Relaxed structures from a DFT study of In on P's site at the P core of the perfect 60° dislocation in InP (F-43m)

They can include metastable forms and reference structures, such as a clean host or a free molecule. Learned potentials proposed many of the starting structures, and made any amorphous part.

The defect in the dipole's cell (In289P287, charge +2), relaxed in r2SCAN:
576
Lattice="19.6787 -20.5315 -0.9592 23.5939 20.5315 0.4259 0 0 16.707" pbc="T T T"
P 25.771 -0.471 -0.334
P 23.947 -3.848 -0.05
In 19.091 -2.975 -0.053
P 16.739 -3.882 0.043
In 26.359 -2.989 -0.047
P 21.723 -7.257 0.129
P 29.094 -7.196 0.146
In 24.13 -6.409 0.099
P 31.577 -3.573 0.096
P 21.505 -17.533 0.206
In 23.957 -16.651 0.202
P 24.132 -14.088 0.223
In 26.576 -13.256 0.235
P 26.643 -10.673 0.198
In 21.784 -9.818 0.201
In 29.078 -9.808 0.227
In 16.933 -6.43 0.205
In 31.519 -6.229 0.198
In 16.804 -16.683 0.264
P 16.951 -14.128 0.332
In 19.345 -13.243 0.259
P 19.385 -10.685 0.259
In 14.633 -9.864 0.388
P 14.571 -7.324 0.398
In 12.168 -3.409 0.403
In 34.199 -2.893 0.409
P 12.247 -10.701 0.53
In 9.833 -6.554 0.634
P 42.116 -0.466 0.581
In 37.461 0.439 0.613
P 7.424 -7.288 0.748
P 34.992 -0.414 0.696
P 9.788 -4.006 0.754
P 37.998 2.96 0.766
In 5.336 -2.92 0.918
In 33.45 4.072 0.94
In 35.858 7.308 0.885
P 33.442 6.58 0.998
P 6.017 -0.426 1.137
In 1.284 0.471 1.106
P 31.091 3.194 1.068
In 31.029 10.712 1.098
In 8.53 0.415 1.182
P 9.209 2.904 1.191
In 28.668 7.37 1.173
P 28.631 9.899 1.2
In 11.799 3.627 1.335
P 11.774 6.252 1.276
P 26.322 6.432 1.303
In 14.194 7.208 1.337
P 14.208 9.818 1.266
P 21.484 9.815 1.342
In 16.644 10.67 1.331
In 23.882 10.694 1.304
P 16.721 13.252 1.329
P 23.943 13.251 1.341
In 26.333 14.155 1.29
In 26.459 3.886 1.358
P 19.12 6.394 1.391
In 21.527 7.255 1.372
In 19.165 14.092 1.366
P 19.389 16.654 1.432
P 26.531 16.708 1.385
In 21.842 17.545 1.434
P 16.876 2.959 1.471
P 24.119 2.963 1.475
In 19.289 3.837 1.484
P 15.013 -0.553 1.665
P 22.184 -0.46 1.745
P 29.325 -0.421 1.715
In 17.362 0.434 1.68
In 24.548 0.433 1.722
In 22.688 -2.986 2.014
In 31.42 0.867 2.016
P 20.302 -3.849 2.055
P 27.688 -3.806 2.077
In 15.576 -3.041 2.138
In 30.126 -2.895 2.122
P 25.381 -7.246 2.199
In 20.506 -6.402 2.211
In 27.804 -6.384 2.217
P 17.931 -17.571 2.343
In 20.346 -16.657 2.299
P 20.522 -14.099 2.342
In 22.936 -13.23 2.312
P 22.995 -10.666 2.291
P 30.279 -10.73 2.329
In 25.416 -9.82 2.279
P 18.123 -7.274 2.297
P 32.73 -7.168 2.309
In 15.807 -13.239 2.428
In 18.198 -9.825 2.351
P 15.816 -10.698 2.466
In 13.386 -6.53 2.512
In 35.2 -6.39 2.455
P 13.28 -3.981 2.541
P 35.385 -3.812 2.504
In 11.045 -9.892 2.626
In 37.899 -2.992 2.565
P 11.013 -7.37 2.696
P 38.55 -0.484 2.695
In 40.998 0.433 2.675
In 34.04 0.687 2.824
In 6.28 -6.435 2.864
In 8.763 -3.136 2.943
In 36.947 3.927 2.866
P 6.377 -3.896 2.977
P 34.556 3.169 3.005
P 37.012 6.456 2.957
In 32.26 7.385 3.101
P 2.428 -0.425 3.183
In 4.886 0.475 3.225
P 5.47 2.998 3.245
In 29.92 4.059 3.169
P 29.871 6.568 3.247
P 32.22 9.903 3.17
P 9.55 -0.709 3.264
In 7.976 3.803 3.283
P 8.101 6.381 3.287
In 13.006 10.742 3.339
In 27.446 10.732 3.301
P 13.158 2.862 3.441
P 15.46 6.377 3.442
In 10.564 7.187 3.353
In 25.12 7.286 3.394
P 17.863 9.814 3.425
P 25.07 9.836 3.384
In 20.283 10.67 3.433
P 27.48 13.272 3.362
In 22.773 14.114 3.438
P 27.652 3.015 3.452
In 15.582 3.801 3.531
P 22.741 6.4 3.463
In 17.885 7.242 3.472
P 20.358 13.234 3.451
P 22.998 16.671 3.513
In 25.413 17.592 3.486
In 13.621 0.311 3.601
P 20.529 2.97 3.593
In 22.91 3.847 3.55
P 18.579 -0.454 3.81
P 25.772 -0.47 3.844
In 20.953 0.433 3.803
In 28.088 0.504 3.766
P 23.948 -3.847 4.127
In 19.092 -2.973 4.13
In 26.36 -2.988 4.131
P 16.747 -3.884 4.249
P 21.723 -7.254 4.305
P 29.094 -7.196 4.322
In 24.13 -6.407 4.275
P 31.576 -3.573 4.272
P 21.508 -17.531 4.38
In 16.802 -16.681 4.438
In 23.962 -16.651 4.375
P 24.135 -14.088 4.399
In 26.58 -13.258 4.412
In 19.342 -13.238 4.433
P 19.384 -10.681 4.435
P 26.645 -10.674 4.374
In 21.783 -9.814 4.376
In 29.08 -9.808 4.404
In 16.932 -6.428 4.391
In 31.519 -6.229 4.374
P 11.441 -0.642 4.413
P 16.95 -14.127 4.505
In 14.631 -9.865 4.567
P 14.574 -7.329 4.587
In 12.054 -3.09 4.63
In 34.196 -2.892 4.584
P 12.242 -10.695 4.698
In 9.819 -6.617 4.817
P 42.125 -0.464 4.754
In 37.451 0.441 4.785
P 7.407 -7.325 4.932
P 34.984 -0.413 4.87
P 37.997 2.96 4.94
P 9.799 -4.124 4.975
In 5.349 -2.928 5.092
In 33.45 4.073 5.115
In 35.856 7.314 5.058
P 31.093 3.192 5.244
P 33.441 6.581 5.173
P 6.045 -0.444 5.298
In 8.568 0.407 5.333
In 1.299 0.47 5.274
In 28.661 7.358 5.349
In 31.013 10.687 5.278
P 9.217 2.909 5.374
P 14.21 9.826 5.444
P 28.617 9.883 5.378
In 11.797 3.628 5.497
In 26.455 3.882 5.534
P 11.777 6.261 5.455
P 26.314 6.426 5.479
In 14.194 7.217 5.513
In 21.528 7.257 5.55
P 21.488 9.816 5.519
In 16.647 10.675 5.508
In 23.886 10.695 5.48
P 16.723 13.257 5.506
P 23.949 13.252 5.515
In 19.168 14.095 5.542
In 26.34 14.155 5.465
P 16.874 2.965 5.647
P 19.123 6.395 5.568
P 19.392 16.657 5.608
P 26.541 16.705 5.556
In 21.846 17.548 5.608
P 14.952 -0.536 5.75
P 24.115 2.961 5.651
In 19.285 3.835 5.663
In 17.302 0.425 5.849
P 22.181 -0.462 5.923
P 29.328 -0.421 5.891
In 24.545 0.431 5.9
P 20.305 -3.851 6.235
In 22.688 -2.988 6.193
In 31.423 0.867 6.198
P 27.69 -3.807 6.254
In 15.521 -3.005 6.307
In 30.128 -2.896 6.3
P 25.382 -7.245 6.374
In 20.506 -6.403 6.39
In 27.806 -6.385 6.394
P 17.927 -17.57 6.517
In 20.342 -16.652 6.469
P 20.519 -14.095 6.515
In 22.933 -13.224 6.483
P 22.994 -10.662 6.466
P 30.279 -10.729 6.508
In 18.198 -9.827 6.529
In 25.417 -9.817 6.453
P 18.126 -7.277 6.479
P 32.729 -7.167 6.487
In 15.808 -13.246 6.605
P 15.818 -10.707 6.639
In 35.199 -6.389 6.631
In 13.364 -6.499 6.676
P 13.24 -3.974 6.668
P 35.381 -3.811 6.679
In 37.893 -2.991 6.736
In 11.047 -9.911 6.81
In 40.981 0.437 6.835
P 11.014 -7.398 6.883
P 38.538 -0.482 6.865
In 6.276 -6.44 7.04
In 34.044 0.686 7.004
In 36.947 3.925 7.041
In 8.761 -3.163 7.095
P 37.011 6.454 7.13
P 6.366 -3.902 7.163
P 34.557 3.168 7.181
In 29.919 4.054 7.345
In 32.258 7.377 7.278
P 32.218 9.891 7.347
P 2.438 -0.425 7.353
In 4.907 0.466 7.378
P 5.471 2.994 7.418
P 29.868 6.563 7.423
P 9.53 -0.725 7.464
In 7.977 3.799 7.456
P 8.103 6.379 7.465
In 10.566 7.187 7.529
In 13.005 10.743 7.517
In 27.441 10.727 7.479
P 27.476 13.266 7.54
P 13.147 2.852 7.606
P 27.651 3.012 7.627
P 15.457 6.374 7.617
P 22.739 6.397 7.641
In 17.882 7.239 7.647
In 25.117 7.282 7.572
P 17.863 9.812 7.6
P 25.066 9.832 7.562
In 20.283 10.669 7.608
P 20.359 13.233 7.626
In 22.774 14.114 7.611
In 13.567 0.285 7.702
In 15.569 3.795 7.702
In 22.908 3.844 7.728
P 23 16.671 7.685
In 25.417 17.593 7.654
P 20.526 2.968 7.77
In 28.09 0.501 7.942
P 18.56 -0.457 7.97
P 25.776 -0.473 8.018
In 20.937 0.43 7.974
P 23.951 -3.85 8.303
In 19.077 -2.974 8.298
In 26.362 -2.991 8.307
P 16.73 -3.878 8.405
P 21.502 -17.531 8.549
In 23.953 -16.639 8.536
P 26.644 -10.669 8.55
P 21.725 -7.259 8.482
P 29.095 -7.198 8.501
In 24.131 -6.411 8.452
P 31.577 -3.574 8.45
In 16.802 -16.685 8.617
P 24.13 -14.079 8.57
In 26.575 -13.25 8.582
In 19.343 -13.243 8.612
P 19.384 -10.686 8.613
In 21.784 -9.819 8.555
In 29.081 -9.81 8.583
In 16.921 -6.422 8.563
In 31.52 -6.23 8.553
P 11.417 -0.646 8.615
P 16.95 -14.13 8.685
In 14.631 -9.873 8.736
P 14.57 -7.342 8.735
In 12.063 -3.097 8.759
In 34.199 -2.892 8.763
P 12.246 -10.713 8.878
P 42.093 -0.465 8.915
In 9.815 -6.619 8.987
In 37.459 0.44 8.966
P 7.404 -7.331 9.108
P 9.805 -4.126 9.147
P 34.99 -0.413 9.051
P 37.996 2.961 9.118
In 35.857 7.3 9.236
In 5.33 -2.931 9.265
In 33.449 4.066 9.292
P 33.441 6.573 9.349
In 1.251 0.478 9.411
P 31.092 3.186 9.42
P 6.02 -0.445 9.482
In 8.551 0.395 9.516
In 28.66 7.354 9.525
In 31.012 10.681 9.451
P 9.206 2.897 9.556
P 11.775 6.247 9.633
P 14.207 9.821 9.62
P 28.616 9.879 9.555
In 26.332 14.149 9.64
In 11.786 3.608 9.658
In 26.455 3.879 9.71
P 19.118 6.389 9.744
P 26.313 6.424 9.656
In 14.19 7.211 9.687
In 21.523 7.252 9.726
P 21.483 9.812 9.696
In 16.643 10.671 9.682
In 23.88 10.692 9.657
P 23.942 13.248 9.693
P 16.719 13.253 9.682
In 19.163 14.092 9.716
P 26.526 16.7 9.733
P 16.865 2.955 9.82
P 24.115 2.959 9.827
In 19.278 3.828 9.84
P 19.382 16.654 9.779
In 21.833 17.544 9.773
P 14.925 -0.546 9.914
In 17.285 0.411 10.011
P 22.187 -0.466 10.085
P 29.326 -0.424 10.069
In 24.549 0.429 10.07
P 20.304 -3.854 10.4
P 27.689 -3.809 10.431
In 22.687 -2.991 10.365
In 31.423 0.861 10.374
In 15.54 -3 10.477
In 30.127 -2.897 10.477
In 20.345 -16.661 10.647
P 22.994 -10.667 10.645
In 25.415 -9.82 10.632
P 18.123 -7.279 10.646
P 25.382 -7.247 10.553
In 20.505 -6.406 10.563
In 27.804 -6.386 10.571
P 17.93 -17.574 10.696
P 20.521 -14.103 10.694
In 22.935 -13.231 10.664
P 30.278 -10.739 10.687
In 18.197 -9.829 10.704
P 32.729 -7.171 10.665
In 15.807 -13.244 10.784
P 15.815 -10.703 10.818
In 13.371 -6.544 10.829
In 35.199 -6.393 10.809
P 13.267 -4.019 10.782
P 35.384 -3.813 10.858
In 37.898 -2.993 10.917
In 11.046 -9.925 10.983
P 38.549 -0.485 11.047
In 40.998 0.431 11.024
P 11.012 -7.413 11.052
In 6.268 -6.45 11.21
In 8.742 -3.189 11.25
In 34.044 0.685 11.182
In 36.947 3.924 11.222
P 6.348 -3.911 11.335
P 37.011 6.453 11.313
P 34.556 3.168 11.361
P 2.342 -0.424 11.501
In 4.761 0.503 11.47
In 29.919 4.049 11.521
In 32.257 7.369 11.454
P 32.216 9.884 11.522
P 5.45 3.002 11.581
In 7.961 3.816 11.62
P 8.093 6.389 11.638
P 29.867 6.557 11.599
P 9.452 -0.73 11.703
In 10.563 7.173 11.706
In 25.116 7.28 11.748
P 25.063 9.83 11.739
In 13.003 10.737 11.695
In 27.438 10.724 11.655
P 27.467 13.263 11.717
P 13.143 2.857 11.796
P 27.65 3.009 11.804
P 15.453 6.371 11.794
P 22.737 6.396 11.817
In 17.88 7.236 11.823
P 17.857 9.808 11.777
In 20.278 10.664 11.784
P 20.349 13.228 11.802
In 22.762 14.108 11.786
In 25.38 17.586 11.818
In 13.696 0.343 11.932
P 20.527 2.967 11.945
In 15.582 3.797 11.881
In 22.908 3.844 11.903
P 22.972 16.665 11.857
P 18.591 -0.462 12.117
In 20.959 0.43 12.137
In 28.087 0.498 12.119
P 25.771 -0.474 12.195
P 23.947 -3.85 12.479
In 19.092 -2.977 12.469
In 26.359 -2.991 12.483
In 24.129 -6.41 12.629
P 16.744 -3.887 12.569
P 31.577 -3.574 12.627
P 11.465 -0.756 12.618
P 21.503 -17.535 12.733
In 23.955 -16.655 12.721
P 26.643 -10.672 12.729
In 21.784 -9.819 12.732
P 21.722 -7.258 12.658
P 29.094 -7.198 12.677
In 16.933 -6.43 12.735
In 31.519 -6.23 12.729
In 16.804 -16.685 12.794
P 24.131 -14.091 12.752
In 26.573 -13.255 12.765
In 19.344 -13.245 12.788
P 19.384 -10.687 12.788
In 29.079 -9.81 12.758
In 12.061 -3.26 12.848
P 16.951 -14.13 12.862
In 14.631 -9.871 12.918
P 14.573 -7.333 12.913
In 34.199 -2.893 12.94
P 12.243 -10.703 13.062
P 42.114 -0.469 13.109
In 37.46 0.438 13.143
In 9.809 -6.659 13.156
P 34.991 -0.415 13.228
P 7.394 -7.343 13.281
P 9.778 -4.16 13.304
P 37.998 2.959 13.296
In 5.28 -2.94 13.418
In 35.856 7.307 13.417
In 33.45 4.07 13.471
P 33.441 6.578 13.529
P 5.789 -0.418 13.576
In 8.206 0.436 13.596
In 1.283 0.47 13.629
P 31.092 3.192 13.6
In 31.007 10.67 13.624
P 9.153 2.866 13.713
In 28.658 7.35 13.7
P 28.611 9.874 13.73
P 11.764 6.22 13.817
P 26.311 6.421 13.832
P 14.202 9.808 13.798
In 23.877 10.689 13.833
In 26.318 14.146 13.813
In 11.764 3.577 13.854
In 26.455 3.877 13.887
P 19.119 6.393 13.921
In 14.182 7.194 13.868
In 21.526 7.253 13.904
P 21.48 9.811 13.872
In 16.639 10.664 13.861
P 16.717 13.248 13.86
P 23.931 13.245 13.868
In 19.162 14.089 13.896
P 26.486 16.697 13.901
P 16.878 2.955 13.996
P 24.114 2.957 14.003
In 19.289 3.836 14.017
P 19.386 16.652 13.962
In 21.839 17.543 13.962
P 15.027 -0.516 14.101
P 29.326 -0.421 14.246
In 17.379 0.424 14.171
In 24.545 0.428 14.25
P 22.181 -0.465 14.267
In 22.687 -2.989 14.543
P 20.302 -3.852 14.582
P 27.688 -3.807 14.608
In 15.586 -2.986 14.636
In 31.423 0.866 14.551
P 25.381 -7.246 14.729
In 20.507 -6.405 14.741
In 27.804 -6.385 14.747
In 30.127 -2.896 14.653
In 20.346 -16.659 14.829
In 22.936 -13.232 14.841
P 22.994 -10.667 14.821
In 25.415 -9.819 14.809
P 18.125 -7.279 14.824
P 32.728 -7.171 14.841
P 17.93 -17.573 14.874
P 20.521 -14.102 14.872
P 30.277 -10.735 14.86
In 18.199 -9.831 14.881
P 13.287 -3.983 14.948
In 15.808 -13.243 14.961
P 15.816 -10.702 14.997
In 13.383 -6.548 15.016
In 35.199 -6.393 14.986
P 35.384 -3.813 15.035
In 37.898 -2.994 15.095
In 11.048 -9.905 15.169
P 11.014 -7.382 15.241
In 11.419 -0.669 15.224
P 38.549 -0.486 15.225
In 40.997 0.431 15.204
In 6.243 -6.474 15.38
In 8.648 -3.22 15.369
In 34.044 0.685 15.358
In 36.948 3.924 15.398
P 6.275 -3.94 15.495
P 34.557 3.168 15.537
P 37.012 6.453 15.489
In 32.26 7.381 15.634
P 9.001 -0.723 15.679
P 2.404 -0.427 15.72
In 29.919 4.058 15.699
P 32.219 9.899 15.701
In 4.855 0.484 15.76
P 5.459 2.999 15.773
In 7.964 3.801 15.802
P 8.095 6.379 15.818
P 29.87 6.567 15.777
In 27.433 10.714 15.832
In 10.558 7.181 15.88
In 25.116 7.277 15.925
P 25.058 9.825 15.916
In 13.003 10.738 15.87
P 27.448 13.25 15.891
P 13.128 2.757 15.996
P 27.652 3.014 15.982
P 15.443 6.344 15.971
P 22.737 6.394 15.994
In 17.872 7.224 16.001
P 17.854 9.799 15.955
In 20.275 10.661 15.962
P 20.352 13.226 15.981
In 22.766 14.109 15.968
P 22.988 16.666 16.044
In 25.401 17.588 16.018
P 20.53 2.966 16.123
In 15.568 3.76 16.057
In 22.911 3.842 16.081
In 13.85 0.226 16.23
P 18.58 -0.457 16.324
In 20.957 0.429 16.327
In 28.087 0.502 16.296
